Relaxed structures from a DFT study of an O vacancy holding one H in amorphous In-Ga-Zn oxide (In:Ga:Zn = 1:1:2)

They can include metastable forms and reference structures, such as a clean host or a free molecule. Learned potentials proposed many of the starting structures, and made any amorphous part.

A periodic cell (Ga18HIn18O89Zn36, charge -1), relaxed in HSE06:
162
Lattice="12.7258 0 0 0 12.7258 0 0 0 12.7258" pbc="T T T"
O 7.244 11.813 0.019
In 3.529 2.286 0.059
In 6.501 5.974 0.209
Zn 10.763 7.197 0.241
O 12.508 1.148 0.301
O 4.384 4.13 0.34
O 9.917 2.487 0.372
O 12.361 10.546 0.407
Ga 0.625 8.937 0.503
O 9.969 12.259 0.469
Zn 0.769 5.578 0.644
O 7.615 7.739 0.628
O 2.352 8.418 0.705
In 1.094 12.267 0.902
Ga 8.338 3.174 1.028
O 12.564 7.304 0.987
O 7.04 1.86 1.147
O 12.231 4.276 1.327
Zn 3.615 9.738 1.319
O 2.323 1.28 1.352
Zn 8.492 11.524 1.522
Zn 10.855 0.953 1.55
O 2.551 5.61 1.642
O 9.557 9.755 1.729
O 5.652 9.732 1.836
Zn 0.394 2.484 1.906
O 5.552 5.941 2.092
Ga 8.777 8.086 2.061
O 2.548 11.122 2.09
Ga 4.153 4.698 2.211
O 10.219 6.891 2.154
Zn 10.709 4.956 2.42
Zn 2.321 7.381 2.43
In 11.379 10.641 2.436
O 8.92 4.057 2.547
O 5.165 12.658 2.572
Zn 3.295 0.135 2.672
O 4.445 2.841 2.746
O 0.277 9.35 2.672
O 0.095 12.176 2.689
Zn 6.02 1.605 2.836
Zn 12.075 7.639 2.945
O 11.553 1.895 3.049
In 5.701 7.84 2.961
Ga 5.845 11.088 3.146
O 3.714 8.388 3.247
O 7.62 11.54 3.237
O 1.479 3.055 3.404
O 10.286 12.145 3.405
O 7.712 7.885 3.534
O 0.996 6.904 3.947
In 1.348 10.815 3.93
Ga 3.184 2.944 4.072
Ga 8.069 3.725 4.116
O 3.409 4.848 4.078
O 7.245 2.068 4.21
O 11.565 4.794 4.225
In 1.036 4.857 4.23
Zn 12.028 0.349 4.303
O 2.583 12.481 4.429
Ga 8.943 11.61 4.474
Zn 10.99 2.912 4.564
O 5.359 10.327 4.711
O 7.007 4.956 4.88
In 10.715 8.684 5.008
O 5.484 7.403 5.123
In 3.902 8.879 5.309
O 12.528 11.45 5.282
O 9.241 3.094 5.447
Zn 4.271 5.907 5.44
In 7.544 6.878 5.421
O 1.859 9.385 5.428
O 9.249 10.122 5.514
O 3.236 2.252 5.736
Ga 1.218 7.652 5.723
Zn 10.982 5.728 5.786
Ga 8.018 1.686 5.907
O 11.888 1.804 5.937
O 9.598 7.076 5.939
Ga 3.059 0.416 6.013
O 8.762 12.724 5.989
O 1.236 4.483 6.235
O 2.868 7.118 6.445
O 12.285 7.291 6.428
Zn 5.683 11.089 6.44
O 4.775 0 6.576
Zn 6.408 4.021 6.573
O 4.731 4.81 6.924
Zn 10.577 0.966 6.989
O 6.641 2.147 7.009
Zn 12.678 3.236 7.041
Zn 0.23 11.521 7.116
O 4.373 9.696 7.235
In 2.94 3.744 7.287
O 11.065 4.541 7.416
In 9.046 10.899 7.419
O 2.018 12.534 7.403
O 7.415 7.461 7.46
O 7.918 4.807 7.592
O 6.994 10.438 7.717
Zn 9.284 7.749 7.817
Zn 6.016 8.713 7.842
O 11.041 12.002 7.793
Ga 5.407 1.087 7.898
O 9.217 1.968 7.946
Ga 9.412 3.827 8.021
Zn 12.025 6.275 8.129
H 9.817 9.325 8.151
O 1.264 2.822 8.441
Zn 3.343 6.751 8.385
In 2.837 10.378 8.382
O 4.018 2.127 8.473
O 0.82 10.327 8.58
In 6.705 5.894 8.935
O 5.203 7.341 9
O 3.15 4.921 9.108
O 6.324 0.203 9.188
Zn 8.07 1.042 9.233
In 2.282 1.055 9.184
O 0.743 6.125 9.23
O 10.513 7.076 9.231
O 8.815 11.861 9.331
Zn 6.925 11.121 9.618
Ga 10.643 12.122 9.584
O 2.909 8.493 9.659
O 3.493 11.931 9.661
Zn 4.341 3.553 9.913
O 9.322 4.115 9.87
O 6.087 4.22 10.002
O 0.582 0.271 10.139
In 1.339 4.286 10.104
Zn 11.25 8.59 10.334
Ga 9.635 5.839 10.413
O 10.715 0.934 10.535
O 7.96 6.626 10.501
Zn 1.433 7.377 10.515
O 11.241 10.662 10.476
In 0.627 10.845 10.591
Zn 7.658 3.545 10.829
In 4.706 8.479 10.751
O 6.692 9.529 10.789
O 2.803 2.62 10.868
O 12.498 3.264 11.056
Ga 12.391 1.461 11.188
O 7.721 1.57 11.181
O 0.313 8.77 11.241
Zn 8.107 8.316 11.472
Ga 3.774 11.816 11.462
O 1.709 5.732 11.673
O 9.993 8.646 11.845
Zn 9.418 0.951 11.943
O 10.627 5.651 11.896
O 4.92 6.911 12.037
O 2.026 11.523 11.961
O 4.722 0.593 12.146
O 4.41 10.187 12.054
Ga 6.559 0.751 12.449
Zn 11.202 3.867 12.364
Zn 10.508 10.504 12.371
Zn 3.42 5.816 12.495
O 7.73 4.424 12.582
Zn 6.25 10.201 12.723

A periodic cell (Ga18HIn18O89Zn36, charge +1), relaxed in r2SCAN:
162
Lattice="12.7258 0 0 0 12.7258 0 0 0 12.7258" pbc="T T T"
Zn 6.283 10.196 0.016
In 3.522 2.282 0.139
In 6.507 5.973 0.095
O 4.395 4.156 0.238
Ga 0.671 8.782 0.241
O 12.498 1.043 0.321
Zn 10.762 7.193 0.255
O 9.912 2.466 0.376
O 10 12.219 0.487
Zn 0.754 5.543 0.563
O 7.587 7.758 0.625
O 12.378 10.314 0.638
O 2.345 8.425 0.767
Ga 8.317 3.171 1.004
O 12.584 7.308 1.026
In 1.042 12.173 1
O 7.03 1.851 1.146
O 12.246 4.251 1.3
O 2.262 1.225 1.395
Zn 3.632 9.73 1.391
Zn 10.809 0.98 1.536
Zn 8.452 11.561 1.511
O 2.532 5.572 1.567
O 9.481 9.769 1.669
Zn 0.444 2.461 1.874
O 5.676 9.763 1.854
O 5.598 5.904 2.033
Ga 8.779 8.087 2.04
Ga 4.167 4.705 2.117
O 10.224 6.875 2.168
O 2.493 11.045 2.23
Zn 10.704 4.888 2.365
Zn 2.37 7.293 2.42
O 8.891 4.11 2.496
In 11.211 10.633 2.486
O 4.393 2.813 2.607
O 5.115 12.686 2.607
Zn 3.252 0.123 2.732
Zn 6.02 1.617 2.833
O 0.062 12.004 2.834
Zn 12.005 7.433 2.938
In 5.749 7.817 2.876
O 11.613 1.869 3.003
Ga 5.868 11.127 3.145
O 3.742 8.347 3.206
O 7.627 11.632 3.241
O 1.462 3.059 3.417
O 10.258 12.245 3.439
O 7.732 7.947 3.507
O 11.994 9.167 3.726
Ga 3.193 2.958 4.007
O 3.454 4.851 4.004
O 0.971 6.923 3.962
Ga 7.998 3.868 4.058
In 1.339 10.854 4.075
O 7.21 2.205 4.196
O 11.516 4.793 4.2
In 0.977 4.851 4.248
Zn 11.933 0.318 4.324
Zn 10.977 2.859 4.483
Ga 8.908 11.725 4.54
O 2.45 12.603 4.491
O 5.378 10.414 4.725
O 6.988 5.082 4.926
O 5.565 7.447 5.084
Zn 4.436 5.886 5.26
In 4.01 8.893 5.274
O 9.269 3.314 5.375
In 7.656 7.03 5.404
O 1.973 9.432 5.411
O 9.379 10.228 5.506
O 12.407 11.27 5.467
O 3.315 2.302 5.701
Zn 10.433 5.333 5.721
Ga 1.328 7.695 5.703
In 11.28 9.352 5.684
O 8.762 0.191 5.948
O 11.84 1.715 5.9
Ga 8.006 1.852 5.893
O 9.746 7.093 5.873
Ga 3.123 0.48 6.032
O 1.185 4.501 6.259
O 2.964 7.108 6.333
Zn 5.792 11.131 6.446
O 4.789 -0.001 6.638
Zn 6.426 4.17 6.649
O 12.494 7.88 6.676
Zn 10.441 0.885 6.937
O 4.695 4.948 6.933
O 6.6 2.278 6.982
Zn 12.639 3.187 7.01
O 4.446 9.717 7.212
Zn 0.247 11.931 7.174
In 2.919 3.728 7.267
O 11.068 4.521 7.419
O 2.077 12.539 7.445
O 7.481 7.508 7.489
O 7.995 4.859 7.638
Zn 9.414 7.805 7.726
In 9.158 10.434 7.656
O 7.028 10.453 7.751
Ga 5.449 1.16 7.904
O 9.183 2.007 7.922
Zn 11.987 6.309 7.941
Zn 6.057 8.745 7.878
O 11.155 12.082 7.861
Ga 9.438 3.828 8.134
Zn 3.679 6.457 8.07
H 0.552 9.435 8.154
In 2.99 10.544 8.338
O 1.234 2.795 8.419
O 0.835 10.326 8.431
O 4.033 2.177 8.471
In 6.782 5.976 8.98
O 5.17 7.371 8.994
O 3.13 4.895 9.108
O 0.678 6.132 9.108
O 6.346 0.235 9.182
Zn 8.118 1.01 9.214
O 10.511 7.069 9.202
In 2.33 1.135 9.294
O 8.861 11.826 9.353
Zn 6.944 11.16 9.642
Ga 10.678 12.128 9.622
O 2.834 8.894 9.797
O 3.454 12.005 9.756
Zn 4.344 3.584 9.975
O 9.363 4.107 9.96
O 6.09 4.273 9.992
O 0.603 0.21 10.119
In 1.273 4.321 10.058
Zn 1.539 7.396 10.241
Zn 11.196 8.583 10.289
Ga 9.661 5.861 10.444
O 11.332 10.665 10.524
O 10.723 0.947 10.566
O 7.969 6.632 10.607
In 0.727 10.811 10.574
Zn 7.64 3.516 10.803
In 4.662 8.549 10.753
O 6.68 9.552 10.782
O 2.806 2.629 10.902
O 12.54 3.216 11.1
O 0.326 8.722 11.103
Ga 12.413 1.405 11.214
O 7.729 1.561 11.169
Zn 8.107 8.377 11.489
O 1.674 5.828 11.586
Ga 3.759 11.811 11.556
O 10.013 8.635 11.847
Zn 9.401 0.907 11.948
O 10.709 5.659 11.895
O 4.886 6.948 12.01
O 2.005 11.454 12.056
O 4.7 0.599 12.193
O 4.42 10.208 12.155
Zn 11.177 3.834 12.334
Ga 6.546 0.762 12.43
Zn 3.398 5.81 12.39
Zn 10.547 10.469 12.411
O 7.755 4.414 12.535
O 7.257 11.827 12.709

A periodic cell (Ga18HIn18O89Zn36, charge +1), relaxed in HSE06:
162
Lattice="12.7258 0 0 0 12.7258 0 0 0 12.7258" pbc="T T T"
Zn 6.261 10.213 0.023
O 7.249 11.83 0.017
In 3.506 2.264 0.099
In 6.51 5.99 0.139
Ga 0.662 8.794 0.24
O 12.514 1.043 0.304
O 4.362 4.118 0.267
Zn 10.755 7.2 0.253
O 9.903 2.478 0.361
O 9.993 12.227 0.488
Zn 0.757 5.563 0.568
O 7.605 7.749 0.624
O 12.375 10.325 0.637
O 2.323 8.441 0.79
Ga 8.312 3.176 0.995
O 12.575 7.325 1.026
In 1.054 12.192 1.003
O 7.029 1.858 1.143
O 12.241 4.259 1.286
O 2.273 1.24 1.385
Zn 3.627 9.726 1.407
Zn 10.826 0.993 1.497
Zn 8.465 11.556 1.531
O 2.533 5.582 1.562
O 9.496 9.764 1.674
Zn 0.44 2.485 1.883
O 5.675 9.755 1.866
O 5.569 5.913 2.038
Ga 8.776 8.094 2.049
Ga 4.149 4.694 2.128
O 10.217 6.883 2.166
O 2.508 11.075 2.221
Zn 10.699 4.896 2.365
Zn 2.362 7.293 2.429
O 8.882 4.113 2.485
In 11.227 10.629 2.48
O 5.146 12.677 2.623
Zn 3.285 0.142 2.715
O 4.393 2.823 2.663
Zn 6.013 1.63 2.83
O 0.077 11.993 2.825
Zn 11.989 7.451 2.944
In 5.735 7.815 2.892
O 11.611 1.853 2.986
O 3.742 8.346 3.208
Ga 5.884 11.115 3.158
O 7.647 11.588 3.27
O 1.453 3.085 3.425
O 7.715 7.936 3.502
O 10.277 12.208 3.455
O 11.97 9.178 3.737
Ga 3.175 2.983 4.03
Ga 7.991 3.87 4.042
O 3.427 4.87 4.004
O 0.952 6.916 3.969
In 1.381 10.899 4.065
O 7.219 2.21 4.182
O 11.51 4.778 4.196
Zn 11.94 0.315 4.31
In 0.951 4.856 4.272
Zn 10.989 2.846 4.472
O 2.483 12.629 4.483
Ga 8.928 11.715 4.56
O 5.377 10.4 4.73
O 6.987 5.073 4.921
O 5.551 7.446 5.081
Zn 4.399 5.899 5.27
In 4.003 8.897 5.269
O 9.268 3.323 5.354
In 7.638 7.012 5.391
O 1.975 9.434 5.352
O 12.469 11.302 5.473
O 9.431 10.251 5.559
O 3.292 2.315 5.713
Zn 10.37 5.25 5.721
Ga 1.317 7.718 5.685
In 11.347 9.446 5.699
O 8.776 0.221 5.922
O 11.834 1.718 5.894
Ga 8.004 1.862 5.871
O 9.7 7.01 5.867
Ga 3.141 0.491 6.034
O 1.18 4.495 6.265
O 2.946 7.132 6.333
Zn 5.772 11.128 6.452
O 4.82 0.027 6.601
Zn 6.42 4.179 6.648
O 12.492 7.926 6.668
Zn 10.435 0.876 6.934
O 4.674 4.942 6.924
O 6.613 2.285 6.969
Zn 12.633 3.181 7.021
O 4.423 9.72 7.208
Zn 0.286 11.967 7.193
In 2.905 3.725 7.271
O 11.06 4.509 7.434
O 7.455 7.481 7.466
O 2.116 12.55 7.452
O 7.991 4.846 7.657
Zn 9.404 7.719 7.696
In 9.131 10.347 7.696
O 7.013 10.426 7.751
Ga 5.462 1.17 7.883
O 9.19 2.006 7.934
Zn 11.99 6.31 7.938
Zn 6.038 8.721 7.856
O 11.207 12.114 7.869
Zn 3.684 6.456 8.067
Ga 9.434 3.818 8.157
H 0.571 9.457 8.181
O 1.241 2.791 8.423
In 3.008 10.515 8.389
O 4.038 2.168 8.456
O 0.869 10.336 8.459
In 6.789 5.974 8.986
O 5.18 7.357 9
O 3.115 4.889 9.095
O 0.674 6.132 9.112
O 6.346 0.229 9.155
Zn 8.116 0.996 9.207
O 10.518 7.06 9.199
In 2.346 1.134 9.286
O 8.866 11.813 9.325
Zn 6.939 11.154 9.624
Ga 10.673 12.125 9.601
O 2.873 8.85 9.796
O 3.455 11.994 9.768
Zn 4.344 3.584 9.939
O 9.356 4.109 9.974
In 1.269 4.325 10.046
O 6.091 4.268 9.965
O 0.628 0.222 10.124
Zn 1.531 7.39 10.26
Zn 11.188 8.595 10.279
Ga 9.667 5.862 10.438
O 11.329 10.677 10.52
O 10.731 0.927 10.569
O 7.985 6.64 10.581
In 0.702 10.84 10.589
Zn 7.625 3.523 10.813
In 4.682 8.525 10.766
O 6.671 9.553 10.795
O 2.816 2.614 10.881
O 12.547 3.214 11.082
O 0.332 8.745 11.101
Ga 12.417 1.407 11.2
O 7.714 1.554 11.169
Zn 8.107 8.369 11.485
O 1.682 5.813 11.582
Ga 3.75 11.797 11.565
O 10.014 8.644 11.838
Zn 9.399 0.917 11.939
O 10.695 5.665 11.897
O 4.899 6.917 12
O 1.992 11.457 12.058
O 4.698 0.583 12.199
O 4.407 10.193 12.153
Zn 11.187 3.842 12.317
Ga 6.545 0.758 12.443
Zn 3.404 5.787 12.401
Zn 10.549 10.476 12.412
O 7.713 4.417 12.546

A periodic cell (Ga18HIn18O89Zn36, charge +1), relaxed in r2SCAN:
162
Lattice="12.7258 0 0 0 12.7258 0 0 0 12.7258" pbc="T T T"
Zn 10.806 7.291 0.044
Zn 6.244 10.142 0.027
In 3.51 2.235 0.132
In 6.482 5.994 0.058
O 4.417 4.111 0.228
Ga 0.67 8.876 0.22
O 7.176 11.777 0.18
O 12.472 1.05 0.394
O 9.917 2.47 0.434
O 9.962 12.249 0.414
O 7.646 7.743 0.521
Zn 0.764 5.591 0.561
O 2.311 8.449 0.817
O 12.359 10.354 0.759
O 12.566 7.35 0.905
Ga 8.313 3.172 0.983
O 6.954 1.926 1.111
In 0.986 12.147 1.104
O 2.247 1.208 1.427
O 12.32 4.313 1.407
Zn 3.575 9.703 1.526
O 2.543 5.512 1.567
O 9.537 9.731 1.584
Zn 8.505 11.569 1.604
Zn 10.775 0.873 1.685
Zn 0.454 2.489 1.777
O 5.587 9.722 1.868
O 5.63 5.873 2.002
Ga 8.796 8.068 1.975
Ga 4.194 4.679 2.106
O 10.254 6.889 2.051
Zn 10.67 4.958 2.373
Zn 2.364 7.252 2.406
O 2.417 11.001 2.411
O 8.855 4.133 2.465
O 4.386 2.805 2.614
In 11.198 10.631 2.601
O 5.018 12.67 2.696
Zn 3.156 0.082 2.834
Zn 5.983 1.582 2.826
Zn 12.033 7.475 2.819
In 5.731 7.77 2.907
O 11.669 1.946 2.994
O 0.001 12.08 2.984
O 9.996 12.236 3.129
O 3.733 8.262 3.245
Ga 5.777 11.082 3.175
O 7.532 11.494 3.314
O 7.737 7.902 3.439
O 1.449 2.856 3.528
O 11.981 9.12 3.761
O 0.984 6.852 3.867
Ga 3.239 2.961 4.049
O 3.457 4.843 4.004
Ga 8.041 3.772 4.058
In 0.988 4.78 4.134
Zn 0.259 1.006 4.221
O 7.194 2.121 4.179
O 11.535 4.802 4.181
In 1.159 10.748 4.217
O 2.097 0.049 4.548
Zn 10.952 2.88 4.482
Ga 8.916 11.67 4.485
O 5.217 10.411 4.754
O 7.06 5.036 4.885
O 5.584 7.404 5.097
O 9.256 3.108 5.348
In 3.978 8.818 5.324
Zn 4.409 5.859 5.362
In 7.692 6.989 5.354
O 1.93 9.266 5.442
O 9.426 10.207 5.492
O 3.342 2.333 5.743
Zn 10.956 5.767 5.718
Ga 1.321 7.492 5.689
O 12.368 10.909 5.694
O 12.048 1.852 5.84
O 9.763 7.251 5.798
In 11.235 9.114 5.821
Ga 8.032 1.733 5.871
O 8.83 0.072 5.973
Ga 2.993 0.533 6.08
O 1.253 4.57 6.173
O 2.976 7.036 6.403
O 12.361 7.331 6.421
Zn 6.463 4.072 6.549
Zn 5.69 11.121 6.477
O 4.69 0.004 6.575
Zn 10.649 1.034 6.84
O 6.646 2.19 6.976
Zn 12.697 3.327 7.017
O 4.8 4.884 6.966
In 2.956 3.839 7.278
O 4.451 9.68 7.275
Zn 0.226 11.672 7.322
O 11.053 4.516 7.373
O 7.537 7.474 7.443
In 9.178 10.94 7.448
O 1.937 12.672 7.453
O 7.978 4.806 7.599
O 7.095 10.476 7.67
Ga 5.395 1.141 7.843
Zn 9.42 7.547 7.78
Zn 6.157 8.749 7.845
O 9.257 1.977 7.869
O 11.098 12.197 7.869
Ga 9.438 3.821 8.104
O 10.393 9.254 8.082
Zn 11.786 6.275 8.164
Zn 3.491 6.757 8.334
O 1.261 2.903 8.429
In 2.858 10.276 8.387
O 4.028 2.184 8.48
O 0.839 10.323 8.617
In 6.744 5.897 8.887
H 10.316 6.698 8.889
O 5.293 7.384 8.976
O 6.344 0.208 9.089
Zn 8.106 1.015 9.123
O 3.104 4.995 9.119
In 2.305 1.14 9.245
O 0.534 6.122 9.202
O 8.872 11.876 9.37
O 2.924 8.418 9.589
Zn 6.957 11.143 9.593
Ga 10.678 12.325 9.648
O 3.318 11.862 9.763
Zn 11.136 9.136 9.911
Zn 4.261 3.605 9.969
O 9.14 3.886 9.961
O 5.999 4.292 10.037
In 1.266 4.338 10.083
O 0.615 0.365 10.196
Zn 1.354 7.424 10.329
O 10.718 1.158 10.556
O 7.851 6.577 10.624
In 0.767 10.993 10.573
Zn 7.359 3.225 10.698
In 4.722 8.496 10.722
O 11.366 10.97 10.655
O 6.725 9.564 10.761
O 2.794 2.634 10.909
Ga 9.074 5.3 11.1
O 0.322 8.888 11.107
O 7.68 1.414 11.183
Ga 12.406 1.478 11.302
O 12.606 3.282 11.257
Zn 8.179 8.38 11.38
O 1.665 5.843 11.601
O 10.096 8.682 11.564
Ga 3.729 11.76 11.552
Zn 9.425 0.949 11.959
O 10.58 5.566 12.003
O 4.842 6.926 12.02
O 4.402 10.132 12.076
O 4.68 0.547 12.187
O 2.001 11.457 12.173
O 7.829 4.432 12.401
Zn 3.394 5.739 12.365
Zn 10.542 10.48 12.45
Ga 6.519 0.683 12.494
Zn 11.247 3.809 12.5

A periodic cell (Ga18HIn18O89Zn36, charge +1), relaxed in HSE06:
162
Lattice="12.7258 0 0 0 12.7258 0 0 0 12.7258" pbc="T T T"
Zn 10.816 7.288 0.043
Zn 6.209 10.177 0.027
In 3.487 2.21 0.092
In 6.503 6.008 0.103
Ga 0.683 8.888 0.228
O 7.164 11.79 0.198
O 4.391 4.061 0.252
O 12.481 1.046 0.395
O 9.907 2.474 0.427
O 9.958 12.248 0.406
O 7.676 7.723 0.528
Zn 0.778 5.602 0.567
O 2.309 8.463 0.848
O 12.367 10.361 0.764
O 12.575 7.361 0.902
Ga 8.31 3.175 0.981
O 6.949 1.937 1.102
In 0.995 12.155 1.108
O 2.256 1.216 1.421
O 12.316 4.319 1.39
O 2.559 5.52 1.556
Zn 3.564 9.691 1.598
O 9.547 9.725 1.594
Zn 8.513 11.554 1.603
Zn 10.782 0.868 1.676
Zn 0.442 2.503 1.784
O 5.581 9.721 1.877
O 5.608 5.876 2.005
Ga 8.807 8.068 1.987
Ga 4.184 4.661 2.11
O 10.261 6.893 2.053
Zn 10.668 4.96 2.367
Zn 2.371 7.24 2.418
O 2.41 11.021 2.42
O 8.849 4.13 2.464
In 11.208 10.631 2.594
O 4.392 2.82 2.671
O 5.026 12.665 2.725
Zn 3.164 0.094 2.834
Zn 5.973 1.592 2.82
Zn 12.036 7.486 2.815
In 5.731 7.766 2.92
O 11.666 1.941 2.994
O 0.003 12.077 2.979
O 10.002 12.22 3.121
Ga 5.79 11.079 3.186
O 3.746 8.256 3.251
O 7.544 11.473 3.321
O 7.73 7.884 3.434
O 1.442 2.881 3.531
O 11.959 9.125 3.759
O 0.978 6.843 3.867
O 3.424 4.864 4.002
Ga 3.223 2.988 4.068
Ga 8.04 3.77 4.057
Zn 0.255 1.015 4.223
O 7.199 2.123 4.165
In 0.973 4.784 4.163
O 11.53 4.802 4.179
In 1.163 10.778 4.221
Zn 10.953 2.88 4.485
Ga 8.926 11.672 4.481
O 2.094 0.063 4.55
O 5.231 10.398 4.76
O 7.076 5.033 4.894
O 5.581 7.404 5.095
O 9.248 3.099 5.34
In 7.687 6.981 5.348
In 3.983 8.824 5.321
Zn 4.381 5.873 5.362
O 1.945 9.267 5.38
O 9.449 10.226 5.5
O 3.321 2.345 5.749
Zn 10.927 5.754 5.715
Ga 1.319 7.52 5.668
O 12.398 10.887 5.707
O 12.032 1.854 5.844
O 9.755 7.252 5.779
In 11.24 9.122 5.81
Ga 8.018 1.732 5.85
O 8.827 0.08 5.96
Ga 2.974 0.553 6.087
O 1.241 4.563 6.184
O 2.964 7.062 6.399
O 12.366 7.352 6.41
Zn 5.668 11.125 6.486
O 4.663 0.004 6.58
Zn 6.446 4.076 6.559
Zn 10.627 1.03 6.839
O 4.764 4.869 6.943
O 6.635 2.181 6.953
Zn 12.687 3.316 7.026
In 2.935 3.832 7.281
O 4.444 9.669 7.277
Zn 0.242 11.672 7.332
O 1.888 0.034 7.446
O 11.038 4.52 7.371
O 7.537 7.459 7.423
In 9.178 10.937 7.444
O 7.961 4.795 7.618
O 7.099 10.47 7.66
Ga 5.388 1.14 7.833
Zn 9.42 7.559 7.755
Zn 6.165 8.737 7.822
O 9.254 1.983 7.88
O 11.1 12.196 7.864
Ga 9.428 3.822 8.112
Zn 11.815 6.274 8.137
O 10.384 9.264 8.075
Zn 3.517 6.739 8.323
O 1.251 2.918 8.443
O 4.019 2.174 8.471
In 2.893 10.22 8.452
O 0.887 10.334 8.626
In 6.768 5.902 8.908
H 10.323 6.705 8.87
O 5.316 7.377 8.975
O 6.341 0.2 9.066
Zn 8.1 1.004 9.117
O 3.09 4.989 9.106
In 2.289 1.15 9.235
O 0.505 6.12 9.249
O 8.879 11.871 9.355
O 2.957 8.384 9.61
Zn 6.966 11.134 9.577
Ga 10.682 12.32 9.637
O 3.311 11.853 9.754
Zn 4.26 3.603 9.933
Zn 11.114 9.141 9.908
O 9.137 3.893 9.967
O 6.002 4.285 10.011
In 1.26 4.342 10.085
O 0.626 0.363 10.209
Zn 1.364 7.415 10.353
O 10.725 1.139 10.56
O 7.884 6.587 10.605
In 0.769 10.999 10.575
O 11.376 10.968 10.638
Zn 7.358 3.24 10.712
In 4.757 8.466 10.731
O 6.733 9.561 10.768
O 2.796 2.621 10.89
Ga 9.076 5.303 11.103
O 0.357 8.904 11.12
O 7.666 1.417 11.18
O 12.612 3.269 11.249
Ga 12.409 1.47 11.304
Zn 8.186 8.38 11.391
Ga 3.721 11.751 11.54
O 1.688 5.822 11.604
O 10.105 8.69 11.568
Zn 9.421 0.956 11.953
O 10.569 5.563 12.014
O 4.878 6.884 11.999
O 4.403 10.122 12.027
O 4.676 0.534 12.183
O 1.997 11.47 12.171
O 7.821 4.447 12.409
Zn 3.417 5.712 12.372
Zn 10.564 10.489 12.446
Ga 6.513 0.689 12.496
Zn 11.254 3.807 12.485

A periodic cell (Ga18HIn18O89Zn36, charge +1), relaxed in r2SCAN:
162
Lattice="12.7258 0 0 0 12.7258 0 0 0 12.7258" pbc="T T T"
Zn 6.267 10.203 0.016
In 3.522 2.284 0.105
In 6.516 5.966 0.079
O 4.384 4.154 0.237
Ga 0.675 8.788 0.221
O 12.495 1.045 0.276
Zn 10.78 7.206 0.27
O 9.904 2.445 0.365
O 10.014 12.204 0.499
Zn 0.749 5.546 0.585
O 12.375 10.308 0.629
O 7.584 7.749 0.658
O 2.343 8.432 0.771
In 1.044 12.173 0.931
Ga 8.32 3.158 1.006
O 12.593 7.321 1.048
O 7.015 1.854 1.14
O 12.249 4.243 1.309
O 2.24 1.251 1.352
Zn 3.643 9.732 1.373
Zn 10.838 0.986 1.499
Zn 8.46 11.539 1.502
O 2.53 5.579 1.573
O 9.492 9.762 1.671
Zn 0.467 2.457 1.873
O 5.684 9.761 1.855
O 5.616 5.883 2.031
Ga 4.168 4.705 2.117
Ga 8.791 8.088 2.055
O 10.234 6.879 2.189
O 2.526 11.089 2.17
Zn 10.711 4.896 2.378
Zn 2.381 7.3 2.412
In 11.229 10.657 2.446
O 8.899 4.102 2.492
O 5.144 12.688 2.538
O 4.381 2.815 2.616
Zn 3.285 0.175 2.657
Zn 6.013 1.627 2.832
O 0.082 12.033 2.785
In 5.777 7.801 2.857
O 11.617 1.862 2.981
Zn 11.986 7.473 2.956
Ga 5.878 11.14 3.129
O 3.768 8.332 3.195
O 7.638 11.646 3.225
O 1.458 3.077 3.424
O 7.75 7.954 3.527
O 10.291 12.206 3.497
O 11.995 9.211 3.737
Ga 3.187 2.984 4.018
Ga 7.987 3.882 4.045
O 3.451 4.877 4.004
O 0.937 6.942 3.998
In 1.405 10.947 4.023
O 7.196 2.223 4.189
O 11.504 4.779 4.22
Zn 11.96 0.336 4.314
In 0.949 4.856 4.276
O 2.508 12.686 4.427
Zn 10.96 2.846 4.455
Ga 8.887 11.735 4.545
O 5.421 10.448 4.727
O 6.991 5.093 4.928
O 5.588 7.454 5.084
In 4.072 8.927 5.248
Zn 4.435 5.91 5.259
O 2.048 9.496 5.313
O 9.259 3.325 5.366
In 7.684 7.03 5.415
O 9.345 10.246 5.544
O 12.507 11.39 5.461
Ga 1.394 7.787 5.628
In 11.315 9.629 5.65
O 3.336 2.344 5.709
Zn 10.376 5.217 5.768
O 8.745 0.215 5.929
O 11.804 1.717 5.881
Ga 7.986 1.863 5.882
O 9.769 6.999 5.916
Ga 3.144 0.513 6.007
O 1.166 4.466 6.27
O 2.962 7.152 6.338
Zn 5.782 11.155 6.477
O 4.841 0.059 6.554
Zn 6.41 4.19 6.639
O 12.62 8.24 6.712
Zn 10.433 0.844 6.923
O 4.688 4.981 6.936
O 6.61 2.31 6.993
Zn 12.677 3.087 6.994
O 4.45 9.725 7.207
In 2.92 3.747 7.276
Zn 0.298 11.845 7.284
H 0.267 8.817 7.435
O 2.099 12.605 7.402
O 11.01 4.368 7.47
O 7.498 7.493 7.499
O 7.986 4.835 7.662
Zn 9.462 7.739 7.723
In 9.13 10.343 7.714
O 7.014 10.429 7.761
O 11.139 12.034 7.838
Ga 5.454 1.17 7.881
O 9.168 1.943 7.946
Zn 6.051 8.723 7.858
Zn 3.664 6.491 8.086
Ga 9.364 3.746 8.2
In 2.914 10.419 8.332
O 1.253 2.792 8.426
Zn 11.802 5.857 8.37
O 0.847 10.27 8.414
O 4.044 2.181 8.469
In 6.774 5.964 8.984
O 5.189 7.361 8.992
O 3.147 4.909 9.118
O 0.708 6.09 9.086
O 6.324 0.214 9.156
Zn 8.101 0.953 9.224
In 2.345 1.092 9.248
O 10.442 6.981 9.289
O 8.841 11.777 9.368
Zn 6.903 11.144 9.642
Ga 10.658 12.102 9.601
O 3.463 11.945 9.707
O 2.865 8.762 9.785
Zn 4.35 3.57 9.959
O 9.315 4.075 10.014
O 6.083 4.268 10.008
O 0.594 0.23 10.08
In 1.33 4.271 10.095
Zn 1.52 7.374 10.248
Zn 11.189 8.566 10.282
In 0.716 10.787 10.448
O 10.699 0.921 10.549
O 11.312 10.648 10.515
Ga 9.546 5.817 10.566
O 7.878 6.617 10.688
Zn 7.586 3.455 10.833
In 4.678 8.526 10.76
O 6.676 9.544 10.796
O 2.8 2.625 10.88
O 12.505 3.222 11.063
O 0.306 8.691 11.102
Ga 12.396 1.404 11.168
O 7.704 1.516 11.174
Zn 8.098 8.391 11.525
Ga 3.73 11.783 11.511
O 1.659 5.807 11.599
O 10.006 8.618 11.849
Zn 9.39 0.879 11.944
O 10.66 5.635 11.963
O 4.881 6.946 12.039
O 1.969 11.41 11.986
O 4.41 10.2 12.147
O 4.677 0.577 12.173
Ga 6.52 0.738 12.449
Zn 11.186 3.811 12.352
Zn 3.39 5.816 12.396
Zn 10.561 10.463 12.387
O 7.757 4.398 12.536
O 7.263 11.817 12.71
